Relaxed point defects in BiCuPtS3 (P212121)

Each is one defect in a periodic cell, named by the atoms that it adds and removes. Nearby atoms may have rearranged, and its site needn't be the most stable one. Unless it was free, the lattice is the bulk crystal's, which may come from another functional.

S in place of one Cu atom (Bi16Cu15Pt16S49, charge +3), loosely relaxed in r2SCAN:
96
Lattice="9.9107 -7.752 0 -9.9107 -7.752 0 0 0 -12.637" pbc="T T T"
Cu -5.051 -10.737 -11.858
Cu -0.111 -10.72 -11.878
Cu 4.856 -10.713 -11.86
Cu -0.122 -2.982 -11.881
S -6.232 -8.819 -11.57
S -1.284 -12.628 -11.486
S 3.664 -12.609 -11.499
S -1.303 -8.819 -11.542
S 3.629 -8.819 -11.547
S -1.303 -4.869 -11.511
S 3.656 -4.873 -11.514
S -1.3 -1.066 -11.511
Bi 0.525 -14.592 -11.143
Bi -4.477 -6.825 -11.005
Bi 0.465 -6.833 -10.998
Bi 5.376 -6.846 -11.015
S -3.626 -10.754 -10.061
S 1.29 -10.724 -10.067
S 1.304 -2.989 -10.098
S -3.632 -2.93 -10.063
Pt 2.451 -12.684 -9.483
Pt -7.398 -8.803 -9.542
Pt -2.412 -8.814 -9.469
Pt 2.504 -8.798 -9.486
Pt -2.479 -4.885 -9.467
Pt 2.467 -4.922 -9.486
Pt -2.432 -12.667 -9.404
Pt 7.519 -8.791 -9.403
S -6.239 -6.856 -8.911
S 3.658 -6.853 -8.897
S -1.297 -6.833 -8.901
S 8.658 -6.848 -8.937
Bi -5.402 -10.717 -7.971
Bi 4.538 -10.696 -7.952
Bi -0.55 -10.561 -8.047
Bi -0.479 -3.056 -8.027
S -8.529 -8.824 -7.555
S -3.654 -8.746 -7.456
S 1.296 -8.74 -7.463
S 1.371 -12.632 -7.435
S 6.272 -8.746 -7.396
S -3.635 -4.938 -7.415
S 1.329 -4.945 -7.43
S 6.252 -4.945 -7.402
Cu 5.063 -6.856 -7.092
Cu -4.834 -6.84 -7.103
Cu 0.13 -6.838 -7.103
S 0.109 -14.534 -6.908
Cu 2.606 -12.58 -5.548
Cu -2.461 -12.394 -5.53
Cu -2.358 -4.78 -5.532
Cu 2.584 -4.796 -5.531
S 3.75 -10.659 -5.2
S -6.152 -10.643 -5.201
S -1.173 -10.584 -5.229
S -6.088 -6.718 -5.215
S -1.149 -6.684 -5.223
S 3.8 -6.697 -5.218
S -1.183 -2.873 -5.206
S -1.377 -14.32 -5.034
Bi 1.999 -8.665 -4.657
Bi -2.929 -8.646 -4.667
Bi 6.87 -8.803 -4.588
Bi -7.874 -8.686 -4.634
S -3.8 -12.523 -3.703
S 1.171 -12.542 -3.745
S -3.766 -4.797 -3.731
S 1.178 -4.788 -3.739
Pt -4.949 -10.587 -3.165
Pt 0.022 -10.583 -3.184
Pt 4.977 -10.603 -3.168
Pt -0.017 -6.719 -3.159
Pt 4.934 -6.725 -3.156
Pt 0.024 -2.837 -3.172
Pt -0.051 -14.456 -3.143
Pt -4.968 -6.716 -3.143
S -6.135 -8.662 -2.591
S -1.178 -8.664 -2.588
S 3.769 -8.669 -2.59
S 8.722 -8.672 -2.575
Bi 2.951 -12.5 -1.682
Bi 2.932 -4.804 -1.661
Bi -2.053 -12.527 -1.623
Bi -2.001 -4.799 -1.647
S -8.675 -6.788 -1.175
S 1.144 -10.569 -1.116
S 6.12 -10.569 -1.108
S -3.81 -10.55 -1.106
S -3.761 -6.763 -1.118
S 1.188 -6.767 -1.131
S 6.137 -6.777 -1.122
S 1.151 -2.824 -1.107
Cu -7.518 -8.7 -0.791
Cu -2.574 -8.657 -0.78
Cu 2.363 -8.667 -0.79
Cu 7.338 -8.666 -0.752

S in place of one Cu atom (Bi16Cu15Pt16S49, charge +1), relaxed in r2SCAN:
96
Lattice="9.9107 -7.752 0 -9.9107 -7.752 0 0 0 -12.637" pbc="T T T"
Cu 4.8 -10.766 -11.871
Cu -5.079 -10.72 -11.864
Cu -0.128 -10.726 -11.854
Cu -0.156 -3.015 -11.944
S -6.283 -8.815 -11.57
S -1.324 -1.102 -11.575
S -1.302 -12.635 -11.534
S -1.322 -8.826 -11.535
S 3.63 -8.844 -11.541
S -1.307 -4.917 -11.527
S 3.668 -4.888 -11.542
S 3.592 -12.64 -11.43
Bi -4.546 -6.851 -10.962
Bi 0.468 -6.86 -10.991
Bi 5.423 -6.869 -11.006
Bi 0.398 -14.635 -10.927
S 1.282 -3.035 -10.158
S -3.675 -10.714 -10.071
S -3.668 -3.02 -10.098
S 1.263 -10.74 -10.044
Pt -2.543 -12.692 -9.538
Pt -7.419 -8.876 -9.525
Pt -2.453 -8.799 -9.471
Pt 2.488 -8.814 -9.485
Pt 7.413 -8.818 -9.543
Pt -2.511 -4.957 -9.5
Pt 2.454 -4.962 -9.523
Pt 2.383 -12.706 -9.409
S -6.313 -6.902 -8.854
S -1.282 -6.858 -8.892
S 3.669 -6.874 -8.912
S 8.524 -6.874 -8.945
Bi -5.434 -10.751 -7.982
Bi 4.519 -10.721 -8.01
Bi -0.592 -10.589 -8.04
Bi -0.442 -3.058 -8.042
S 1.286 -8.774 -7.457
S 6.248 -8.776 -7.48
S 1.328 -5 -7.45
S 6.26 -4.97 -7.464
S 1.464 -1.381 -7.461
S -3.68 -8.76 -7.447
S -3.638 -4.951 -7.435
S 1.378 -12.473 -7.307
Cu 0.128 -6.876 -7.089
Cu 5.075 -6.874 -7.096
Cu -4.834 -6.846 -7.098
S 0.489 -14.416 -6.539
Cu -2.411 -12.39 -5.622
Cu 2.575 -4.776 -5.553
Cu -2.371 -4.788 -5.547
Cu 2.697 -12.491 -5.429
S -1.052 -14.221 -5.209
S -6.122 -10.65 -5.188
S -1.162 -10.554 -5.212
S 3.819 -10.574 -5.208
S -6.059 -6.678 -5.197
S -1.151 -6.68 -5.229
S 3.808 -6.672 -5.23
S -1.222 -2.867 -5.218
Bi -7.842 -8.669 -4.686
Bi -2.95 -8.64 -4.659
Bi 2.016 -8.627 -4.667
Bi 6.846 -8.8 -4.638
S -3.732 -12.536 -3.757
S 1.164 -4.763 -3.753
S 1.227 -12.481 -3.682
S -3.753 -4.781 -3.727
Pt -4.904 -10.594 -3.174
Pt 0.046 -10.546 -3.159
Pt 5.037 -10.543 -3.183
Pt -0.027 -6.696 -3.16
Pt 4.942 -6.686 -3.167
Pt 0.014 -2.801 -3.204
Pt -0.022 -14.383 -3.128
Pt -4.97 -6.691 -3.119
S -6.106 -8.665 -2.586
S -1.187 -8.64 -2.579
S 3.789 -8.635 -2.587
S 8.714 -8.61 -2.642
Bi 2.932 -4.766 -1.664
Bi -2.01 -12.522 -1.634
Bi 2.91 -12.541 -1.57
Bi -1.995 -4.782 -1.643
S 1.188 -14.513 -1.111
S -3.798 -10.561 -1.098
S 6.109 -10.558 -1.085
S 1.142 -10.54 -1.081
S 1.203 -6.75 -1.141
S -3.764 -6.738 -1.087
S 6.16 -6.749 -1.148
S 1.143 -2.786 -1.143
Cu -7.539 -8.655 -0.808
Cu 7.335 -8.655 -0.81
Cu -2.591 -8.65 -0.78
Cu 2.378 -8.649 -0.786

S in place of one Bi atom (Bi15Cu16Pt16S49, charge +1), loosely relaxed in r2SCAN:
96
Lattice="9.9107 -7.752 0 -9.9107 -7.752 0 0 0 -12.637" pbc="T T T"
Cu -5.066 -10.681 -11.87
Cu 4.836 -10.721 -11.875
Cu -0.089 -2.952 -11.871
Cu -0.081 -10.708 -11.847
S -1.39 -1.176 -11.605
S 3.655 -12.608 -11.495
S -6.282 -8.786 -11.535
S -1.309 -8.818 -11.531
S 3.644 -8.815 -11.538
S -1.276 -4.849 -11.504
S 3.656 -4.848 -11.522
S -1.228 -12.628 -11.411
Bi -4.507 -6.821 -10.968
Bi 0.478 -6.837 -10.976
Bi 5.404 -6.83 -11.008
S 0.034 -14.173 -10.745
S -3.656 -2.957 -10.066
S 1.324 -2.945 -10.063
S -3.669 -10.696 -10.044
S 1.316 -10.701 -10.046
Pt -7.371 -8.778 -9.463
Pt -2.441 -8.783 -9.466
Pt 2.514 -8.77 -9.482
Pt 7.483 -8.787 -9.544
Pt -2.479 -4.894 -9.483
Pt 2.465 -4.898 -9.486
Pt -2.522 -12.625 -9.439
Pt 2.511 -12.618 -9.442
S 8.676 -6.823 -9.062
S -6.241 -6.823 -8.882
S -1.285 -6.83 -8.896
S 3.675 -6.825 -8.908
Bi 4.473 -10.75 -8.008
Bi -5.46 -10.64 -7.968
Bi -0.433 -2.94 -7.98
Bi -0.426 -10.687 -7.943
S 6.299 -8.718 -7.483
S 1.336 -12.671 -7.403
S -8.592 -8.726 -7.44
S -3.645 -8.732 -7.436
S 1.319 -8.713 -7.447
S -3.633 -4.935 -7.435
S 1.326 -4.927 -7.43
S 6.241 -4.918 -7.41
Cu 0.113 -14.577 -7.164
Cu -4.829 -6.831 -7.084
Cu 0.113 -6.821 -7.085
Cu 5.076 -6.841 -7.097
Cu -2.374 -12.549 -5.572
Cu 2.602 -12.55 -5.531
Cu -2.379 -4.801 -5.542
Cu 2.582 -4.796 -5.548
S -1.152 -14.459 -5.277
S -1.185 -10.66 -5.189
S 3.789 -10.653 -5.198
S -6.146 -10.65 -5.176
S -6.089 -6.701 -5.202
S -1.155 -6.707 -5.214
S 3.801 -6.705 -5.231
S -1.179 -2.911 -5.212
Bi -2.939 -8.684 -4.657
Bi 2.022 -8.699 -4.675
Bi 6.98 -8.685 -4.737
Bi -7.899 -8.667 -4.646
S -3.761 -12.555 -3.745
S 1.185 -12.565 -3.738
S -3.767 -4.8 -3.729
S 1.18 -4.809 -3.739
Pt -0.02 -14.488 -3.18
Pt -4.922 -10.606 -3.158
Pt 0.015 -10.628 -3.161
Pt 4.989 -10.6 -3.172
Pt -0.018 -6.736 -3.152
Pt 4.941 -6.734 -3.176
Pt 0.014 -2.862 -3.177
Pt -4.952 -6.737 -3.144
S -6.125 -8.677 -2.566
S -1.169 -8.69 -2.584
S 3.778 -8.678 -2.598
S -1.187 -0.934 -2.619
Bi -1.987 -12.603 -1.722
Bi -1.992 -4.814 -1.668
Bi 2.951 -4.805 -1.668
Bi 2.878 -12.663 -1.613
S 6.151 -6.807 -1.16
S 1.093 -14.521 -1.1
S -3.78 -10.606 -1.097
S 1.161 -10.598 -1.102
S 6.088 -10.597 -1.108
S -3.741 -6.785 -1.116
S 1.204 -6.785 -1.131
S 1.161 -2.819 -1.122
Cu -2.572 -8.695 -0.78
Cu 2.381 -8.692 -0.786
Cu 7.311 -8.718 -0.77
Cu -7.569 -8.631 -0.775

Cu in place of one S atom (Bi16Cu17Pt16S47, charge +1), loosely relaxed in r2SCAN:
96
Lattice="9.9107 -7.752 0 -9.9107 -7.752 0 0 0 -12.637" pbc="T T T"
Cu -5.067 -10.7 -11.872
Cu -0.13 -10.683 -11.889
Cu 4.846 -10.711 -11.872
Cu -0.134 -2.967 -11.843
S -1.266 -12.613 -11.524
S 3.64 -12.601 -11.504
S -1.314 -8.789 -11.538
S 3.647 -8.807 -11.536
S -1.294 -4.861 -11.501
S 3.65 -4.847 -11.503
S -1.318 -1.063 -11.52
S -6.189 -8.767 -11.432
Bi 0.516 -14.607 -11.071
Bi 0.463 -6.833 -10.964
Bi 5.398 -6.819 -10.981
Bi -4.456 -6.725 -10.933
S -3.63 -10.713 -10.071
S 1.295 -10.696 -10.082
S -3.648 -2.929 -10.06
S 1.297 -2.928 -10.052
Pt -2.474 -12.664 -9.495
Pt 2.444 -12.646 -9.473
Pt -2.443 -8.774 -9.477
Pt 2.503 -8.773 -9.481
Pt 7.475 -8.759 -9.46
Pt -2.493 -4.879 -9.465
Pt 2.447 -4.884 -9.469
Pt -7.412 -8.743 -9.441
S -6.249 -6.798 -8.853
S -1.301 -6.823 -8.884
S 3.65 -6.819 -8.89
S 8.668 -6.821 -8.945
Bi -5.4 -10.683 -7.996
Bi -0.447 -10.688 -7.99
Bi 4.491 -10.689 -7.973
Bi -0.455 -2.953 -7.964
S 1.303 -8.731 -7.451
S 1.314 -12.664 -7.408
S -8.636 -8.713 -7.438
S -3.655 -8.718 -7.448
S 6.251 -8.714 -7.422
S -3.635 -4.894 -7.409
S 1.307 -4.923 -7.415
S 6.273 -4.919 -7.438
Cu 0.085 -14.564 -7.124
Cu -4.816 -6.804 -7.072
Cu 0.119 -6.834 -7.092
Cu 5.056 -6.811 -7.092
Cu -2.406 -12.519 -5.55
Cu 2.636 -12.486 -5.567
Cu -2.362 -4.782 -5.529
Cu 2.566 -4.764 -5.527
S -1.232 -14.431 -5.32
S -6.159 -10.616 -5.218
S -1.196 -10.618 -5.21
S 3.813 -10.594 -5.218
S -6.102 -6.657 -5.201
S -1.139 -6.679 -5.208
S 3.791 -6.669 -5.209
S -1.188 -2.872 -5.165
Bi -2.931 -8.65 -4.664
Bi 2.023 -8.661 -4.667
Bi 6.927 -8.711 -4.682
Bi -7.914 -8.63 -4.707
S 1.199 -12.489 -3.808
S -3.798 -12.508 -3.735
S -3.766 -4.777 -3.719
S 1.175 -4.772 -3.711
Pt -0.032 -14.355 -3.324
Pt -4.949 -10.567 -3.177
Pt 0.022 -10.605 -3.175
Pt 5.037 -10.556 -3.189
Pt -5.009 -6.658 -3.107
Pt -0.014 -6.717 -3.139
Pt 4.91 -6.683 -3.134
Pt 0.038 -2.805 -3.149
S -1.17 -8.668 -2.578
S 3.794 -8.668 -2.59
S -6.154 -8.626 -2.613
S 8.849 -8.564 -2.535
Bi -2.016 -12.528 -1.665
Bi 2.959 -4.865 -1.654
Bi 2.541 -13.077 -1.556
Bi -2.025 -4.791 -1.635
Cu -9.057 -7.49 -1.182
S 1.155 -10.697 -1.11
S -3.809 -10.55 -1.117
S 6.125 -10.554 -1.11
S 1.22 -6.833 -1.123
S -3.772 -6.748 -1.091
S 6.153 -6.749 -1.123
S 1.13 -2.806 -1.07
Cu 2.38 -8.781 -0.8
Cu -2.586 -8.652 -0.788
Cu 7.335 -8.647 -0.788
Cu -7.184 -9.071 -0.698

Cu in place of one S atom (Bi16Cu17Pt16S47, charge -1), relaxed in r2SCAN:
96
Lattice="9.9107 -7.752 0 -9.9107 -7.752 0 0 0 -12.637" pbc="T T T"
Cu -5.052 -10.729 -11.863
Cu -0.139 -10.73 -11.914
Cu 4.855 -10.719 -11.896
Cu -0.138 -2.981 -11.834
S -1.249 -12.659 -11.496
S 3.665 -12.623 -11.541
S -6.193 -8.796 -11.457
S -1.304 -8.821 -11.535
S 3.656 -8.818 -11.541
S -1.287 -4.891 -11.495
S 3.67 -4.868 -11.502
S -1.318 -1.09 -11.461
Bi 0.615 -14.691 -11.084
Bi 0.472 -6.858 -10.963
Bi -4.46 -6.753 -10.958
Bi 5.443 -6.84 -10.963
S -3.651 -10.699 -10.055
S 1.314 -10.726 -10.109
S -3.682 -2.988 -10.051
S 1.31 -2.948 -10.05
Pt -2.528 -12.679 -9.495
Pt 2.503 -12.652 -9.494
Pt -2.433 -8.78 -9.469
Pt 2.501 -8.793 -9.492
Pt -2.496 -4.917 -9.462
Pt 2.457 -4.907 -9.473
Pt -7.38 -8.772 -9.443
Pt 7.424 -8.814 -9.426
S 8.555 -6.852 -8.92
S -6.215 -6.822 -8.869
S -1.275 -6.84 -8.874
S 3.661 -6.846 -8.891
Bi 4.439 -10.771 -7.998
Bi -5.435 -10.671 -7.98
Bi -0.444 -10.742 -8.017
Bi -0.449 -2.929 -7.965
S 1.305 -8.765 -7.453
S 1.333 -12.696 -7.445
S 6.204 -8.754 -7.396
S -8.623 -8.714 -7.431
S -3.65 -8.734 -7.445
S -3.627 -4.924 -7.401
S 1.316 -4.933 -7.415
S 6.22 -4.935 -7.45
Cu 0.067 -14.576 -7.182
Cu 0.14 -6.856 -7.078
Cu -4.815 -6.829 -7.064
Cu 5.045 -6.84 -7.067
Cu -2.455 -12.478 -5.568
Cu 2.677 -12.469 -5.627
Cu -2.351 -4.757 -5.525
Cu 2.576 -4.738 -5.532
S -1.243 -14.388 -5.353
S -6.168 -10.587 -5.178
S -1.23 -10.588 -5.237
S 3.832 -10.583 -5.197
S -6.096 -6.65 -5.205
S -1.138 -6.67 -5.21
S 3.789 -6.648 -5.193
S -1.175 -2.845 -5.159
Bi 2.045 -8.666 -4.66
Bi -7.946 -8.574 -4.653
Bi -2.964 -8.621 -4.664
Bi 6.963 -8.634 -4.704
S 1.206 -12.417 -3.893
S -3.788 -12.487 -3.716
S -3.757 -4.766 -3.713
S 1.18 -4.774 -3.716
Pt 0.062 -14.348 -3.375
Pt 0.003 -10.564 -3.214
Pt 5.044 -10.547 -3.172
Pt -4.966 -10.555 -3.137
Pt -4.993 -6.664 -3.116
Pt -0.012 -6.713 -3.14
Pt 4.93 -6.676 -3.129
Pt 0.058 -2.799 -3.138
S 3.805 -8.658 -2.576
S -6.182 -8.607 -2.566
S -1.195 -8.648 -2.586
S -0.995 -0.779 -2.527
Bi 2.465 -13.105 -1.667
Bi -1.972 -12.524 -1.632
Bi -2.01 -4.772 -1.635
Bi 2.957 -4.834 -1.641
Cu 0.659 -14.959 -1.066
S 1.136 -10.69 -1.142
S -3.794 -10.547 -1.096
S 6.164 -10.518 -1.108
S 1.22 -6.83 -1.12
S -3.759 -6.74 -1.101
S 6.183 -6.74 -1.122
S 1.145 -2.852 -1.06
Cu 2.372 -8.78 -0.797
Cu -2.578 -8.646 -0.775
Cu 7.404 -8.613 -0.774
Cu -7.356 -8.919 -0.678

Cu in place of one Bi atom (Bi15Cu17Pt16S48, charge -2), relaxed in r2SCAN:
96
Lattice="9.9107 -7.752 0 -9.9107 -7.752 0 0 0 -12.637" pbc="T T T"
Cu -0.369 -14.575 -12.008
Cu -5.09 -10.698 -11.853
Cu -0.094 -10.733 -11.862
Cu 4.836 -10.734 -11.856
Cu -0.092 -2.949 -11.865
S -1.276 -1.05 -11.561
S -1.317 -12.61 -11.547
S 3.665 -12.635 -11.474
S -6.271 -8.789 -11.504
S -1.299 -8.814 -11.517
S 3.664 -8.816 -11.527
S -1.268 -4.87 -11.494
S 3.685 -4.874 -11.505
Bi 0.479 -6.844 -10.955
Bi -4.491 -6.84 -10.946
Bi 5.496 -6.847 -10.941
S -3.665 -10.705 -10.06
S 1.314 -10.738 -10.057
S -3.629 -2.958 -10.07
S 1.324 -2.947 -10.056
Pt -2.501 -12.676 -9.505
Pt -2.449 -8.787 -9.461
Pt 2.508 -8.793 -9.477
Pt 7.5 -8.752 -9.508
Pt -2.482 -4.912 -9.47
Pt 2.47 -4.909 -9.478
Pt 2.518 -12.644 -9.429
Pt -7.347 -8.805 -9.425
S 8.713 -6.817 -9.011
S -6.231 -6.839 -8.859
S -1.285 -6.842 -8.877
S 3.675 -6.845 -8.893
Bi -0.447 -10.767 -7.988
Bi -5.415 -10.721 -7.986
Bi 4.516 -10.708 -8.01
Bi -0.453 -2.907 -8
S 6.3 -8.729 -7.452
S 1.331 -12.697 -7.4
S -3.645 -8.756 -7.422
S 1.289 -8.755 -7.449
S -8.593 -8.739 -7.419
S -3.632 -4.937 -7.413
S 1.311 -4.927 -7.423
S 6.299 -4.947 -7.424
Cu 0.084 -14.591 -7.161
Cu -4.818 -6.85 -7.056
Cu 0.123 -6.839 -7.082
Cu 5.087 -6.843 -7.095
Cu -2.364 -12.547 -5.525
Cu 2.588 -12.536 -5.526
Cu -2.364 -4.788 -5.533
Cu 2.581 -4.785 -5.539
S -1.134 -14.447 -5.224
S -6.163 -10.626 -5.181
S -1.18 -10.648 -5.18
S 3.772 -10.643 -5.198
S -6.104 -6.686 -5.197
S -1.144 -6.693 -5.202
S 3.802 -6.693 -5.227
S -1.186 -2.89 -5.197
Bi -2.934 -8.68 -4.655
Bi 2.019 -8.682 -4.674
Bi 6.972 -8.645 -4.7
Bi -7.92 -8.647 -4.647
S 1.196 -12.559 -3.707
S -3.787 -12.538 -3.727
S -3.766 -4.793 -3.721
S 1.194 -4.799 -3.721
Pt -4.942 -10.581 -3.163
Pt 0.044 -10.6 -3.154
Pt 4.982 -10.598 -3.166
Pt 4.929 -6.719 -3.156
Pt 0.029 -2.847 -3.165
Pt 0 -14.497 -3.143
Pt -4.966 -6.722 -3.136
Pt -0.01 -6.725 -3.135
S -6.147 -8.653 -2.56
S -1.168 -8.676 -2.569
S 3.77 -8.675 -2.589
S -1.187 -0.928 -2.591
Bi 2.908 -12.597 -1.586
Bi -2.011 -4.766 -1.63
Bi 2.97 -4.785 -1.638
Bi -2.032 -12.517 -1.548
S 1.142 -14.544 -1.053
S 1.171 -10.567 -1.085
S 6.097 -10.561 -1.1
S -3.822 -10.544 -1.093
S -3.747 -6.756 -1.107
S 1.208 -6.763 -1.106
S 6.142 -6.776 -1.129
S 1.166 -2.815 -1.097
Cu -2.57 -8.661 -0.761
Cu 2.393 -8.664 -0.767
Cu 7.333 -8.663 -0.758
Cu -7.535 -8.66 -0.747

Cu in place of one Bi atom (Bi15Cu17Pt16S48, charge -1, atomic moments summing to 0.9 μB), relaxed in r2SCAN:
96
Lattice="9.9107 -7.752 0 -9.9107 -7.752 0 0 0 -12.637" pbc="T T T"
Cu -0.324 -14.589 -12.023
Cu -5.089 -10.69 -11.855
Cu -0.103 -10.737 -11.864
Cu 4.837 -10.729 -11.857
Cu -0.083 -2.912 -11.86
S -1.321 -12.631 -11.555
S 3.664 -12.631 -11.476
S -6.266 -8.778 -11.495
S -1.306 -8.816 -11.522
S 3.653 -8.814 -11.525
S 3.671 -4.863 -11.508
S -1.27 -4.833 -11.492
S -1.303 -1.024 -11.544
Bi 0.481 -6.829 -10.958
Bi 5.464 -6.835 -10.95
Bi -4.484 -6.827 -10.941
S -3.658 -10.71 -10.062
S 1.311 -10.735 -10.054
S -3.64 -2.948 -10.064
S 1.329 -2.932 -10.046
Pt -2.489 -12.687 -9.513
Pt -2.449 -8.783 -9.468
Pt 2.501 -8.789 -9.476
Pt 7.486 -8.746 -9.492
Pt -2.486 -4.898 -9.473
Pt 2.461 -4.902 -9.478
Pt 2.518 -12.639 -9.432
Pt -7.34 -8.795 -9.418
S 8.722 -6.821 -9.007
S -6.226 -6.829 -8.856
S -1.29 -6.834 -8.887
S 3.662 -6.838 -8.896
Bi -0.442 -10.757 -7.98
Bi -5.402 -10.715 -7.986
Bi 4.507 -10.715 -8
Bi -0.44 -2.907 -7.984
S 6.291 -8.722 -7.451
S 1.334 -12.693 -7.402
S -8.581 -8.736 -7.413
S -3.642 -8.748 -7.429
S 1.289 -8.749 -7.447
S -3.628 -4.933 -7.416
S 1.31 -4.926 -7.422
S 6.311 -4.949 -7.434
Cu 0.086 -14.591 -7.152
Cu 0.116 -6.836 -7.087
Cu 5.076 -6.833 -7.096
Cu -4.819 -6.841 -7.047
Cu -2.365 -12.552 -5.528
Cu 2.59 -12.541 -5.529
Cu -2.364 -4.794 -5.532
Cu 2.58 -4.789 -5.539
S -1.135 -14.453 -5.218
S -1.174 -10.657 -5.177
S -6.156 -10.635 -5.183
S 3.776 -10.649 -5.192
S -6.102 -6.691 -5.19
S -1.145 -6.7 -5.204
S 3.799 -6.699 -5.226
S -1.187 -2.896 -5.194
Bi -2.929 -8.688 -4.658
Bi 2.016 -8.69 -4.675
Bi 6.974 -8.655 -4.701
Bi -7.908 -8.66 -4.649
S 1.201 -12.568 -3.706
S -3.765 -4.797 -3.721
S 1.189 -4.802 -3.724
S 6.117 -4.792 -3.731
Pt -4.945 -10.589 -3.16
Pt 0.044 -10.613 -3.151
Pt 4.977 -10.605 -3.16
Pt 4.92 -6.724 -3.156
Pt 0.022 -2.853 -3.165
Pt 0.002 -14.501 -3.143
Pt -4.965 -6.725 -3.133
Pt -0.014 -6.728 -3.138
S -6.142 -8.656 -2.559
S -1.165 -8.683 -2.573
S 3.767 -8.68 -2.588
S -1.187 -0.932 -2.592
Bi 2.934 -12.587 -1.596
Bi -2.04 -12.521 -1.576
Bi -2.006 -4.779 -1.639
Bi 2.966 -4.797 -1.645
S 1.154 -14.548 -1.069
S 1.17 -10.58 -1.085
S 6.098 -10.565 -1.095
S -3.821 -10.55 -1.094
S -3.745 -6.76 -1.105
S 1.201 -6.767 -1.109
S 6.139 -6.785 -1.133
S 1.161 -2.811 -1.102
Cu -2.569 -8.665 -0.766
Cu 2.387 -8.667 -0.766
Cu -7.523 -8.666 -0.733
Cu 7.336 -8.675 -0.746

Cu in place of one Pt atom (Bi16Cu17Pt15S48, charge -1), loosely relaxed in r2SCAN:
96
Lattice="9.9107 -7.752 0 -9.9107 -7.752 0 0 0 -12.637" pbc="T T T"
Cu -5.073 -10.716 -11.869
Cu -0.076 -10.703 -11.857
Cu 4.835 -10.718 -11.859
Cu -0.114 -2.967 -11.871
S -1.304 -8.814 -11.56
S -1.277 -12.598 -11.512
S 3.647 -12.617 -11.492
S -6.271 -8.816 -11.536
S 3.659 -8.801 -11.532
S -1.291 -4.871 -11.512
S 3.665 -4.868 -11.511
S -1.315 -1.062 -11.539
Bi 0.464 -14.587 -10.985
Bi 0.463 -6.855 -10.995
Bi -4.506 -6.832 -10.964
Bi 5.44 -6.816 -10.939
S -3.655 -10.714 -10.079
S -3.661 -2.967 -10.066
S 1.295 -2.967 -10.07
S 1.311 -10.706 -10.045
Pt -2.498 -12.662 -9.487
Pt 2.449 -12.656 -9.457
Pt -7.419 -8.787 -9.48
Pt -2.459 -8.779 -9.506
Pt 2.51 -8.779 -9.473
Pt 7.451 -8.784 -9.482
Pt -2.499 -4.914 -9.483
Pt 2.455 -4.909 -9.482
S -6.267 -6.842 -8.878
S -1.291 -6.841 -8.901
S 3.668 -6.828 -8.888
S 8.615 -6.839 -8.896
Bi -5.405 -10.702 -7.987
Bi -0.534 -10.72 -7.982
Bi 4.482 -10.727 -7.985
Bi -0.467 -2.966 -7.987
S -3.656 -8.741 -7.48
S 1.291 -8.741 -7.456
S 1.282 -12.685 -7.415
S -8.622 -8.754 -7.448
S 6.247 -8.751 -7.449
S -3.64 -4.942 -7.424
S 1.315 -4.934 -7.422
S 6.283 -4.933 -7.417
Cu 0.116 -14.602 -7.093
Cu -4.827 -6.848 -7.097
Cu 0.123 -6.839 -7.095
Cu 5.086 -6.839 -7.097
Cu 2.536 -12.571 -5.521
Cu -2.325 -12.501 -5.535
Cu -2.379 -4.793 -5.538
Cu 2.583 -4.779 -5.541
S -1.097 -10.612 -5.257
S -1.166 -14.46 -5.223
S 3.744 -10.659 -5.2
S -6.146 -10.636 -5.206
S -6.095 -6.7 -5.228
S -1.146 -6.686 -5.222
S 3.808 -6.687 -5.225
S -1.195 -2.893 -5.209
Bi -7.902 -8.651 -4.66
Bi -2.864 -8.714 -4.657
Bi 6.953 -8.681 -4.668
Bi 2.035 -8.644 -4.718
S 1.137 -12.565 -3.718
S -3.752 -12.525 -3.741
S -3.782 -4.793 -3.734
S 1.189 -4.797 -3.734
Pt -0.029 -14.507 -3.159
Pt -4.935 -10.594 -3.173
Pt 4.967 -10.595 -3.172
Pt -4.977 -6.72 -3.153
Pt 4.953 -6.712 -3.167
Pt 0 -2.864 -3.17
Cu 0.034 -10.584 -3.147
Pt -0.026 -6.713 -3.146
S -6.137 -8.664 -2.589
S -1.18 -8.678 -2.591
S 3.783 -8.652 -2.595
S -1.2 -0.938 -2.593
Bi 2.857 -12.498 -1.662
Bi 2.944 -4.784 -1.651
Bi -2.014 -12.547 -1.627
Bi -2.039 -4.815 -1.644
S 1.163 -14.534 -1.112
S -3.801 -10.563 -1.106
S 6.096 -10.572 -1.101
S 1.191 -10.542 -1.092
S -3.801 -6.756 -1.098
S 1.202 -6.763 -1.125
S 6.169 -6.751 -1.134
S 1.151 -2.815 -1.112
Cu -7.538 -8.659 -0.78
Cu 2.383 -8.657 -0.77
Cu 7.323 -8.673 -0.782
Cu -2.582 -8.642 -0.791
